Relaxed structures from a DFT study of a stack of amorphous Al2O3 on monolayer WSe2

They can include metastable forms and reference structures, such as a clean host or a free molecule. Learned potentials proposed many of the starting structures, and made any amorphous part.

A periodic cell (Al64H8O100Se32W16), relaxed in r2SCAN+rVV10:
220
Lattice="13.1978 0 0 0 11.4296 0 0 0 19.3007" pbc="T T T"
Se 3.977 6.625 1.535
Se 2.318 9.507 1.545
Se 5.628 9.511 1.527
Se 0.691 0.923 1.607
Se 3.973 0.938 1.558
Se 7.287 0.948 1.561
Se 10.584 0.947 1.6
Se 2.318 3.784 1.572
Se 5.63 3.782 1.569
Se 8.925 3.806 1.606
Se 12.211 3.826 1.64
Se 0.662 6.647 1.585
Se 7.29 6.634 1.552
Se 10.577 6.671 1.613
Se 8.938 9.513 1.557
Se 12.221 9.521 1.576
W 3.973 2.838 3.237
W 7.275 2.84 3.25
W 2.337 5.69 3.228
W 5.629 5.696 3.222
W 3.98 8.538 3.187
W 0.679 8.562 3.23
W 7.27 8.55 3.2
W 2.345 11.402 3.236
W 5.628 11.413 3.213
W 8.92 11.412 3.237
W 0.687 2.844 3.266
W 10.566 2.848 3.276
W 8.923 5.708 3.261
W 12.219 5.718 3.283
W 10.576 8.571 3.254
W 12.233 11.412 3.26
Se 0.701 0.929 4.908
Se 3.991 0.929 4.9
Se 7.265 0.926 4.903
Se 10.563 0.925 4.92
Se 2.339 3.798 4.921
Se 5.62 3.798 4.906
Se 8.909 3.798 4.935
Se 12.229 3.798 4.944
Se 3.984 6.649 4.878
Se 0.699 6.657 4.899
Se 7.259 6.668 4.896
Se 10.564 6.677 4.936
Se 2.358 9.482 4.874
Se 5.61 9.497 4.856
Se 8.892 9.498 4.88
Se 12.236 9.511 4.918
H 1.421 7.58 7.036
H 1.725 11.163 7.13
H 9.554 6.241 7.443
O 12.352 0.578 7.679
H 7.454 8.483 7.74
O 6.974 9.329 7.79
O 9.714 10.266 7.765
O 1.49 10.531 7.821
O 1.408 2.217 7.912
O 9.461 5.425 7.941
O 1.336 7.614 8.002
Al 10.634 0.401 8.055
O 6.869 6.111 8.136
O 4.226 7.486 8.118
O 9.101 1.126 8.227
O 6.617 0.433 8.308
O 11.653 3.216 8.346
O 7.068 3.376 8.319
O 12.042 5.987 8.341
O 12.138 8.956 8.346
O 4.285 1.915 8.402
Al 8.035 10.867 8.366
Al 12.976 2.16 8.451
O 4.391 4.715 8.533
Al 5.327 8.915 8.493
O 4.227 10.281 8.61
Al 13.01 10.55 8.588
Al 5.374 3.277 8.702
Al 12.872 7.377 8.729
Al 10.921 4.726 8.833
Al 7.944 4.947 8.813
Al 5.366 6.285 8.893
Al 5.056 0.394 8.987
Al 2.737 7.307 9.05
Al 2.611 1.993 9.08
Al 8.254 2.322 9.112
Al 10.571 9.431 9.053
Al 2.452 10.26 9.37
O 9.312 3.689 9.537
O 11.357 11.016 9.646
O 5.941 7.997 9.831
O 2.308 5.825 9.871
O 9.757 8.187 9.882
O 2.7 0.459 10.022
O 0.726 10.06 10.029
O 8.351 10.458 10.107
O 13.153 1.71 10.225
Al 3.601 4.587 10.199
O 2.887 8.649 10.219
O 2.469 3.163 10.434
O 5.277 3.358 10.532
O 0.113 7.4 10.479
O 5.095 0.598 10.732
O 7.725 1.72 10.651
O 7.591 5.001 10.664
O 10.636 5.482 10.656
O 4.915 5.897 10.654
Al 11.946 0.695 11.144
Al 1.001 5.95 11.127
Al 8.509 8.933 11.121
Al 9.223 4.41 11.243
O 0.053 4.426 11.263
Al 10.681 7.229 11.286
Al 13.174 9.182 11.384
Al 8.544 0.255 11.45
Al 0.898 2.764 11.504
Al 5.739 7.628 11.507
Al 6.132 1.785 11.556
Al 6.018 4.721 11.593
Al 3.514 0.574 11.667
O 10.229 0.895 11.657
O 11.448 8.829 11.709
O 9.066 7.427 11.982
Al 2.984 8.636 12.011
O 6.883 8.899 12.035
O 10.432 3.442 12.159
Al 11.717 4.693 12.175
O 12.627 10.805 12.244
O 3.6 10.325 12.411
O 2.005 6.187 12.498
O 9.061 10.06 12.491
O 7.049 0.404 12.565
O 1.864 0.974 12.55
O 12.548 1.817 12.645
O 4.373 7.76 12.645
O 1.302 8.839 12.557
O 6.595 3.262 12.654
O 6.434 6.325 12.652
O 11.661 6.446 12.659
O 4.304 1.856 12.803
O 4.503 4.74 13.03
O 1.788 3.43 13.067
O 8.741 5.076 13.133
Al 10.82 9.972 13.074
Al 10.584 1.892 13.223
Al 8.096 6.714 13.173
Al 0.309 0.474 13.478
Al 7.362 9.624 13.616
Al 2.63 5.085 13.718
O 8.726 2.172 13.783
O 12.214 4.261 13.831
Al 4.996 6.44 13.817
Al 2.734 1.932 13.898
Al 5.192 3.186 13.922
Al 7.948 3.74 13.907
O 10.805 0.051 14.055
Al 3.947 10.353 14.142
Al 7.504 0.971 14.151
Al 11.808 7.04 14.293
Al 1.178 8.945 14.296
Al 0.48 3.528 14.375
O 7.891 8.004 14.364
O 10.972 8.661 14.38
O 5.576 9.932 14.635
O 0.49 10.523 14.715
O 3.562 6.17 14.844
O 7.928 10.842 14.802
O 3.33 0.434 14.874
O 0.939 1.84 14.861
O 6.138 1.784 14.938
O 6.548 4.288 14.87
O 2.877 9.077 14.855
O 10.983 2.295 14.981
O 3.659 3.177 14.959
O 1.407 4.885 15.043
O 0.213 7.617 14.953
Al 11.21 4.037 15.326
O 11.1 5.922 15.482
O 5.843 6.933 15.467
Al 10.642 0.627 15.739
O 9.404 4.153 15.921
Al 7.564 7.615 16.105
Al 10.566 8.922 16.125
O 12.798 3.591 16.25
O 8.96 1.181 16.416
Al 4.394 6.412 16.357
Al 5.767 10.124 16.416
O 12.247 0.502 16.548
O 9.413 7.683 16.538
O 9.931 10.454 16.547
Al 0.197 10.554 16.544
Al 3.216 0.502 16.648
Al 6.622 4.68 16.574
Al 8.24 10.888 16.555
Al 6.083 1.744 16.713
Al 0.284 1.836 16.661
Al 3.621 3.463 16.719
Al 0.886 4.796 16.717
Al 9.656 5.91 16.677
Al 3.03 8.942 16.673
Al 0.188 7.786 16.778
O 7.184 9.195 16.838
O 7.771 5.956 16.895
O 12.154 9.049 16.892
Al 8.969 2.801 17.022
O 4.846 4.775 17.004
O 1.344 9.151 17.017
O 4.069 10.368 16.977
O 6.597 0.131 17.095
O 1.511 0.481 17.084
O 4.332 1.854 17.168
O 7.156 3.084 17.269
O 2.025 3.606 17.356
O 3.741 7.584 17.376
O 0.373 6.247 17.48
O 10.245 2.842 18.219
O 10.496 5.447 18.156
H 11.404 5.771 18.216
H 11.791 2.35 18.348
O 12.792 2.156 18.4
H 10.432 3.803 18.389
H 13.186 2.874 18.915

A periodic cell (Al64H8O100Se32W16), relaxed in HSE06+D3(BJ):
220
Lattice="13.1978 0 0 0 11.4296 0 0 0 19.3007" pbc="T T T"
Se 0.679 0.868 1.646
Se 3.968 0.88 1.604
Se 7.279 0.887 1.612
Se 10.573 0.889 1.647
Se 2.312 3.724 1.617
Se 5.625 3.722 1.618
Se 0.654 6.586 1.631
Se 3.971 6.566 1.583
Se 7.283 6.574 1.602
Se 2.311 9.449 1.59
Se 5.621 9.451 1.579
Se 8.93 9.453 1.607
Se 12.212 9.46 1.621
Se 8.918 3.743 1.655
Se 12.205 3.764 1.686
Se 10.57 6.607 1.659
W 3.971 8.48 3.222
W 7.263 8.49 3.237
W 5.621 11.353 3.249
W 0.68 2.785 3.296
W 3.966 2.779 3.27
W 7.269 2.78 3.286
W 10.56 2.788 3.31
W 2.331 5.63 3.259
W 5.622 5.636 3.257
W 8.916 5.646 3.296
W 12.212 5.656 3.316
W 0.672 8.504 3.262
W 10.569 8.51 3.286
W 2.336 11.345 3.264
W 8.912 11.351 3.274
W 12.225 11.352 3.291
Se 0.694 0.869 4.922
Se 3.981 0.869 4.918
Se 7.257 0.866 4.924
Se 10.557 0.865 4.939
Se 2.332 3.739 4.939
Se 5.611 3.738 4.925
Se 0.696 6.6 4.916
Se 3.976 6.591 4.897
Se 7.252 6.607 4.917
Se 2.348 9.426 4.892
Se 5.601 9.436 4.878
Se 8.888 9.436 4.904
Se 12.229 9.451 4.933
Se 8.902 3.737 4.956
Se 12.224 3.737 4.96
Se 10.557 6.617 4.953
H 1.392 7.473 7.042
H 1.708 11.155 7.123
H 9.542 6.24 7.445
O 12.342 0.604 7.695
H 7.439 8.511 7.755
O 6.96 9.351 7.81
O 9.709 10.281 7.777
O 1.478 10.545 7.829
O 1.399 2.239 7.925
O 9.451 5.434 7.95
O 1.323 7.605 7.998
Al 10.629 0.408 8.059
O 4.216 7.497 8.115
O 9.103 1.142 8.231
O 6.863 6.117 8.153
O 6.617 0.45 8.324
O 7.068 3.386 8.325
O 12.018 6.029 8.349
O 4.285 1.932 8.399
O 11.667 3.257 8.361
O 12.137 8.983 8.362
Al 8.033 10.887 8.383
Al 12.97 2.185 8.465
O 4.389 4.725 8.53
Al 5.31 8.928 8.495
O 4.224 10.301 8.609
Al 13.003 10.576 8.602
Al 5.374 3.292 8.705
Al 12.865 7.402 8.741
Al 10.919 4.755 8.839
Al 7.937 4.955 8.824
Al 5.358 6.299 8.897
Al 5.051 0.412 8.987
Al 2.728 7.323 9.047
Al 2.611 2.014 9.076
Al 8.257 2.337 9.114
Al 10.571 9.456 9.067
Al 2.448 10.283 9.366
O 9.309 3.705 9.545
O 11.355 11.037 9.652
O 5.913 8.006 9.828
O 2.31 5.843 9.87
O 9.771 8.209 9.897
O 2.707 0.48 10.014
O 0.726 10.087 10.034
O 8.371 10.472 10.113
O 13.15 1.731 10.232
Al 3.6 4.604 10.19
O 2.88 8.672 10.206
O 2.47 3.183 10.427
O 5.279 3.367 10.526
O 0.119 7.416 10.483
O 7.733 1.727 10.646
O 4.91 5.898 10.647
O 5.093 0.616 10.73
O 7.59 5.009 10.666
O 10.637 5.499 10.662
Al 1.007 5.964 11.128
Al 8.535 8.952 11.129
Al 11.949 0.716 11.151
Al 9.225 4.433 11.245
O 0.056 4.444 11.266
Al 10.69 7.245 11.294
Al 8.555 0.272 11.448
Al 13.179 9.201 11.381
Al 6.141 1.795 11.538
Al 0.901 2.782 11.5
Al 5.746 7.649 11.501
Al 6.012 4.73 11.58
Al 3.514 0.6 11.658
O 10.234 0.918 11.658
O 11.46 8.844 11.717
O 9.076 7.442 11.983
Al 2.991 8.667 11.996
O 6.901 8.911 12.018
O 10.43 3.466 12.164
Al 11.719 4.708 12.175
O 12.627 10.823 12.242
O 3.599 10.351 12.395
O 7.057 0.415 12.549
O 1.862 0.998 12.533
O 2.013 6.187 12.492
O 1.311 8.855 12.543
O 9.073 10.078 12.49
O 12.547 1.833 12.642
O 6.591 3.266 12.633
O 6.43 6.344 12.632
O 4.374 7.781 12.622
O 11.664 6.458 12.659
O 4.298 1.873 12.791
O 4.513 4.75 13.013
O 1.79 3.442 13.057
O 8.725 5.091 13.117
Al 10.833 9.994 13.07
Al 10.588 1.912 13.219
Al 8.087 6.73 13.154
Al 0.314 0.498 13.466
Al 7.37 9.644 13.596
Al 2.635 5.091 13.708
O 8.725 2.189 13.774
O 12.219 4.271 13.827
Al 4.993 6.449 13.79
Al 2.734 1.952 13.877
Al 5.191 3.196 13.899
Al 7.933 3.747 13.866
O 10.809 0.072 14.043
Al 7.504 0.99 14.131
Al 3.948 10.379 14.122
Al 11.809 7.063 14.284
O 7.89 8.024 14.34
Al 1.184 8.968 14.279
Al 0.485 3.542 14.366
O 10.98 8.683 14.371
O 5.579 9.961 14.603
O 0.499 10.544 14.691
O 3.329 0.456 14.849
O 0.939 1.854 14.842
O 6.553 4.295 14.839
O 3.57 6.178 14.822
O 2.884 9.101 14.825
O 7.926 10.864 14.781
O 6.139 1.799 14.912
O 3.662 3.195 14.936
O 0.216 7.644 14.929
O 10.985 2.312 14.976
O 1.413 4.895 15.027
Al 11.219 4.054 15.318
O 5.851 6.94 15.43
O 11.111 5.941 15.471
Al 10.643 0.641 15.722
O 9.431 4.174 15.923
Al 7.571 7.635 16.075
Al 10.574 8.94 16.111
O 12.818 3.601 16.238
Al 4.41 6.429 16.326
O 8.971 1.195 16.405
Al 5.777 10.154 16.375
O 12.251 0.508 16.524
Al 6.636 4.698 16.535
O 9.418 7.701 16.512
O 9.932 10.469 16.527
Al 0.206 10.569 16.514
Al 8.244 10.909 16.528
Al 3.219 0.527 16.617
Al 0.274 1.841 16.635
Al 3.042 8.965 16.638
Al 6.091 1.766 16.683
Al 3.637 3.488 16.694
Al 0.904 4.815 16.701
Al 9.664 5.929 16.661
Al 0.198 7.806 16.749
O 7.184 9.217 16.804
O 7.777 5.977 16.856
O 12.165 9.068 16.872
O 4.077 10.394 16.937
Al 8.981 2.818 17.003
O 4.866 4.795 16.973
O 1.355 9.17 16.979
O 6.604 0.153 17.066
O 1.516 0.505 17.057
O 4.34 1.874 17.138
O 7.166 3.103 17.234
O 3.762 7.612 17.331
O 2.061 3.663 17.351
O 0.393 6.272 17.448
O 10.231 2.861 18.222
O 10.481 5.48 18.151
H 11.384 5.802 18.218
H 11.8 2.358 18.347
O 12.791 2.156 18.386
H 10.411 3.817 18.39
H 13.196 2.842 18.926
